Relaxed structures from a DFT study of SiH2 adsorbed on Co/Si-terminated CoSi2(110)

They can include metastable forms and reference structures, such as a clean host or a free molecule. Learned potentials proposed many of the starting structures, and made any amorphous part.

A slab (Co30H2Si61), relaxed in rev-vdW-DF2 with the first 54 atoms held:
93
Lattice="11.3475 0 0 -3.7825 10.6985 0 0 0 25" pbc="T T F"
Co 0 0 6
Si 6.935 0.446 6
Si 9.456 1.337 6
Co 5.043 1.783 6
Si 0.63 2.229 6
Si 3.152 3.12 6
Co -1.261 3.566 6
Si 5.674 4.012 6
Si 8.195 4.904 6
Co 3.783 5.349 6
Si -0.63 5.795 6
Si 1.891 6.687 6
Co -2.522 7.132 6
Si 4.413 7.578 6
Si 6.935 8.47 6
Co 2.522 8.915 6
Si -1.891 9.361 6
Si 0.63 10.253 6
Si 1.261 0.446 7.891
Co 8.195 0.892 7.891
Si 3.783 1.337 7.891
Si 6.304 2.229 7.891
Co 1.891 2.675 7.891
Si 8.826 3.12 7.891
Si 0 4.012 7.891
Co 6.935 4.458 7.891
Si 2.522 4.904 7.891
Si 5.043 5.795 7.891
Co 0.63 6.241 7.891
Si 7.565 6.687 7.891
Si -1.261 7.578 7.891
Co 5.674 8.024 7.891
Si 1.261 8.47 7.891
Si 3.782 9.361 7.891
Co -0.63 9.807 7.891
Si 6.304 10.253 7.891
Co 0 0 9.783
Si 6.935 0.446 9.783
Si 9.456 1.337 9.783
Co 5.043 1.783 9.783
Si 0.63 2.229 9.783
Si 3.152 3.12 9.783
Co -1.261 3.566 9.783
Si 5.674 4.012 9.783
Si 8.195 4.904 9.783
Co 3.783 5.349 9.783
Si -0.63 5.795 9.783
Si 1.891 6.687 9.783
Co -2.522 7.132 9.783
Si 4.413 7.578 9.783
Si 6.935 8.47 9.783
Co 2.522 8.915 9.783
Si -1.891 9.361 9.783
Si 0.63 10.253 9.783
Co 8.207 0.894 11.638
Co 0.629 6.232 11.639
Co 5.675 8.029 11.647
Co -0.642 9.796 11.625
Si 1.247 0.434 11.692
Si 3.789 1.312 11.664
Si 6.303 2.225 11.681
Co 1.903 2.668 11.674
Si 8.825 3.124 11.69
Si -0.01 4.009 11.704
Co 6.915 4.465 11.693
Si 2.513 4.893 11.676
Si 5.019 5.805 11.69
Si 7.57 6.699 11.695
Si -1.274 7.571 11.707
Si 1.26 8.478 11.678
Si 3.767 9.365 11.691
Si 6.316 10.256 11.697
Si 6.919 0.449 13.509
Si 9.447 1.335 13.539
Co 5.042 1.761 13.524
Si 0.609 2.216 13.503
Si 5.53 4.017 13.501
Si 8.229 4.931 13.502
Si -0.615 5.825 13.546
Si 4.386 7.592 13.509
Si 6.92 8.46 13.537
Si -1.854 9.391 13.546
Si 3.111 3.01 13.631
Co 10.071 3.567 13.569
Co 3.673 5.42 13.577
Si 1.805 6.725 13.595
Co 8.817 7.149 13.58
Co 2.494 8.924 13.556
Si 0.585 10.239 13.555
Co 7.557 10.69 13.578
Si 2.605 4.516 15.379
H 1.179 4.58 15.814
H 3.46 4.365 16.6

A slab (Co30H2Si61), relaxed in rev-vdW-DF2 with the first 54 atoms held:
93
Lattice="11.3475 0 0 -3.7825 10.6985 0 0 0 25" pbc="T T F"
Co 0 0 6
Si 6.935 0.446 6
Si 9.456 1.337 6
Co 5.043 1.783 6
Si 0.63 2.229 6
Si 3.152 3.12 6
Co -1.261 3.566 6
Si 5.674 4.012 6
Si 8.195 4.904 6
Co 3.783 5.349 6
Si -0.63 5.795 6
Si 1.891 6.687 6
Co -2.522 7.132 6
Si 4.413 7.578 6
Si 6.935 8.47 6
Co 2.522 8.915 6
Si -1.891 9.361 6
Si 0.63 10.253 6
Si 1.261 0.446 7.891
Co 8.195 0.892 7.891
Si 3.783 1.337 7.891
Si 6.304 2.229 7.891
Co 1.891 2.675 7.891
Si 8.826 3.12 7.891
Si 0 4.012 7.891
Co 6.935 4.458 7.891
Si 2.522 4.904 7.891
Si 5.043 5.795 7.891
Co 0.63 6.241 7.891
Si 7.565 6.687 7.891
Si -1.261 7.578 7.891
Co 5.674 8.024 7.891
Si 1.261 8.47 7.891
Si 3.782 9.361 7.891
Co -0.63 9.807 7.891
Si 6.304 10.253 7.891
Co 0 0 9.783
Si 6.935 0.446 9.783
Si 9.456 1.337 9.783
Co 5.043 1.783 9.783
Si 0.63 2.229 9.783
Si 3.152 3.12 9.783
Co -1.261 3.566 9.783
Si 5.674 4.012 9.783
Si 8.195 4.904 9.783
Co 3.783 5.349 9.783
Si -0.63 5.795 9.783
Si 1.891 6.687 9.783
Co -2.522 7.132 9.783
Si 4.413 7.578 9.783
Si 6.935 8.47 9.783
Co 2.522 8.915 9.783
Si -1.891 9.361 9.783
Si 0.63 10.253 9.783
Co 1.873 2.68 11.647
Co 6.947 4.451 11.633
Co 0.633 6.229 11.648
Co -0.615 9.812 11.648
Si 1.265 0.431 11.657
Co 8.191 0.904 11.676
Si 3.784 1.352 11.687
Si 6.277 2.239 11.711
Si 8.852 3.136 11.721
Si -0.039 4.005 11.708
Si 2.541 4.902 11.698
Si 5.044 5.775 11.698
Si 7.582 6.679 11.685
Si -1.262 7.59 11.658
Co 5.663 8.019 11.668
Si 1.273 8.462 11.682
Si 3.767 9.363 11.694
Si 6.307 10.257 11.675
Co 0.013 0.015 13.541
Si 6.88 0.433 13.509
Si 9.492 1.347 13.522
Si 3.091 3.124 13.544
Si 1.876 6.637 13.548
Co -2.492 7.122 13.545
Si 4.38 7.556 13.511
Si 7.006 8.49 13.476
Si -1.892 9.358 13.531
Si 0.62 10.264 13.535
Co 5.007 1.813 13.585
Si 0.73 2.196 13.592
Si 5.734 4.044 13.571
Si 8.165 4.903 13.566
Co 3.805 5.328 13.582
Si -0.561 5.894 13.591
Co 2.502 8.895 13.574
Co 10.056 3.566 13.684
Si 0.441 4.168 15.001
H -1.206 3.605 15.285
H 0.74 4.266 16.461

A slab (Co30H2Si61), relaxed in rev-vdW-DF2 with the first 54 atoms held:
93
Lattice="11.3475 0 0 -3.7825 10.6985 0 0 0 25" pbc="T T F"
Co 0 0 6
Si 6.935 0.446 6
Si 9.456 1.337 6
Co 5.043 1.783 6
Si 0.63 2.229 6
Si 3.152 3.12 6
Co -1.261 3.566 6
Si 5.674 4.012 6
Si 8.195 4.904 6
Co 3.783 5.349 6
Si -0.63 5.795 6
Si 1.891 6.687 6
Co -2.522 7.132 6
Si 4.413 7.578 6
Si 6.935 8.47 6
Co 2.522 8.915 6
Si -1.891 9.361 6
Si 0.63 10.253 6
Si 1.261 0.446 7.891
Co 8.195 0.892 7.891
Si 3.783 1.337 7.891
Si 6.304 2.229 7.891
Co 1.891 2.675 7.891
Si 8.826 3.12 7.891
Si 0 4.012 7.891
Co 6.935 4.458 7.891
Si 2.522 4.904 7.891
Si 5.043 5.795 7.891
Co 0.63 6.241 7.891
Si 7.565 6.687 7.891
Si -1.261 7.578 7.891
Co 5.674 8.024 7.891
Si 1.261 8.47 7.891
Si 3.782 9.361 7.891
Co -0.63 9.807 7.891
Si 6.304 10.253 7.891
Co 0 0 9.783
Si 6.935 0.446 9.783
Si 9.456 1.337 9.783
Co 5.043 1.783 9.783
Si 0.63 2.229 9.783
Si 3.152 3.12 9.783
Co -1.261 3.566 9.783
Si 5.674 4.012 9.783
Si 8.195 4.904 9.783
Co 3.783 5.349 9.783
Si -0.63 5.795 9.783
Si 1.891 6.687 9.783
Co -2.522 7.132 9.783
Si 4.413 7.578 9.783
Si 6.935 8.47 9.783
Co 2.522 8.915 9.783
Si -1.891 9.361 9.783
Si 0.63 10.253 9.783
Co 8.199 0.888 11.647
Co 0.611 6.244 11.63
Co 5.685 8.024 11.639
Co -0.638 9.811 11.645
Si 1.247 0.443 11.705
Si 3.772 1.334 11.675
Si 6.29 2.21 11.69
Co 1.9 2.683 11.672
Si 8.838 3.112 11.694
Si -0.013 4.011 11.691
Co 6.926 4.439 11.685
Si 2.51 4.923 11.662
Si 5.041 5.794 11.68
Si 7.571 6.677 11.692
Si -1.283 7.574 11.708
Si 1.265 8.462 11.677
Si 3.774 9.346 11.691
Si 6.313 10.253 11.693
Si 6.917 0.419 13.504
Si 9.443 1.326 13.541
Si 0.615 2.216 13.508
Si 5.58 3.92 13.509
Si 8.223 4.9 13.511
Co 3.772 5.356 13.521
Si -0.6 5.795 13.541
Si 1.861 6.662 13.547
Si 4.402 7.564 13.512
Si 6.929 8.452 13.533
Si -1.873 9.351 13.537
Co 5.003 1.66 13.574
Si 3.056 3.174 13.631
Co 10.087 3.555 13.573
Co 8.814 7.119 13.58
Co 2.507 8.887 13.557
Si 0.595 10.165 13.598
Co 7.548 10.682 13.573
Si 3.596 1.664 15.37
H 2.516 0.723 15.788
H 4.168 2.293 16.604

A slab (Co30H2Si61), relaxed in rev-vdW-DF2 with the first 54 atoms held:
93
Lattice="11.3475 0 0 -3.7825 10.6985 0 0 0 25" pbc="T T F"
Co 0 0 6
Si 6.935 0.446 6
Si 9.456 1.337 6
Co 5.043 1.783 6
Si 0.63 2.229 6
Si 3.152 3.12 6
Co -1.261 3.566 6
Si 5.674 4.012 6
Si 8.195 4.904 6
Co 3.783 5.349 6
Si -0.63 5.795 6
Si 1.891 6.687 6
Co -2.522 7.132 6
Si 4.413 7.578 6
Si 6.935 8.47 6
Co 2.522 8.915 6
Si -1.891 9.361 6
Si 0.63 10.253 6
Si 1.261 0.446 7.891
Co 8.195 0.892 7.891
Si 3.783 1.337 7.891
Si 6.304 2.229 7.891
Co 1.891 2.675 7.891
Si 8.826 3.12 7.891
Si 0 4.012 7.891
Co 6.935 4.458 7.891
Si 2.522 4.904 7.891
Si 5.043 5.795 7.891
Co 0.63 6.241 7.891
Si 7.565 6.687 7.891
Si -1.261 7.578 7.891
Co 5.674 8.024 7.891
Si 1.261 8.47 7.891
Si 3.782 9.361 7.891
Co -0.63 9.807 7.891
Si 6.304 10.253 7.891
Co 0 0 9.783
Si 6.935 0.446 9.783
Si 9.456 1.337 9.783
Co 5.043 1.783 9.783
Si 0.63 2.229 9.783
Si 3.152 3.12 9.783
Co -1.261 3.566 9.783
Si 5.674 4.012 9.783
Si 8.195 4.904 9.783
Co 3.783 5.349 9.783
Si -0.63 5.795 9.783
Si 1.891 6.687 9.783
Co -2.522 7.132 9.783
Si 4.413 7.578 9.783
Si 6.935 8.47 9.783
Co 2.522 8.915 9.783
Si -1.891 9.361 9.783
Si 0.63 10.253 9.783
Co 8.237 0.915 11.616
Co 6.893 4.434 11.615
Co 0.66 6.275 11.602
Co -0.66 9.772 11.601
Si 1.262 0.445 11.698
Si 3.772 1.293 11.709
Si 6.309 2.195 11.695
Co 1.891 2.675 11.697
Si 8.82 3.154 11.695
Si 0.009 4.056 11.709
Si 2.52 4.904 11.698
Si 5.042 5.794 11.675
Si 7.565 6.644 11.69
Si -1.271 7.54 11.7
Co 5.674 8.024 11.688
Si 1.271 8.507 11.701
Si 3.783 9.403 11.69
Si 6.306 10.255 11.676
Si 0.483 2.27 13.544
Si 3.299 3.081 13.543
Co 3.805 5.39 13.511
Si 4.308 7.65 13.529
Si 7.04 8.398 13.528
Co 7.544 10.658 13.512
Si 7.192 0.534 13.634
Si 9.464 1.437 13.589
Co 5.14 1.563 13.554
Co 9.989 3.788 13.554
Si 5.666 3.913 13.59
Si 7.936 4.815 13.635
Si -0.398 5.901 13.607
Si 1.905 6.778 13.554
Co 8.87 6.935 13.577
Co 2.478 9.113 13.577
Si -1.904 9.27 13.554
Si 0.399 10.148 13.607
Si 1.889 2.683 15.405
H 2.226 1.509 16.27
H 1.553 3.865 16.261
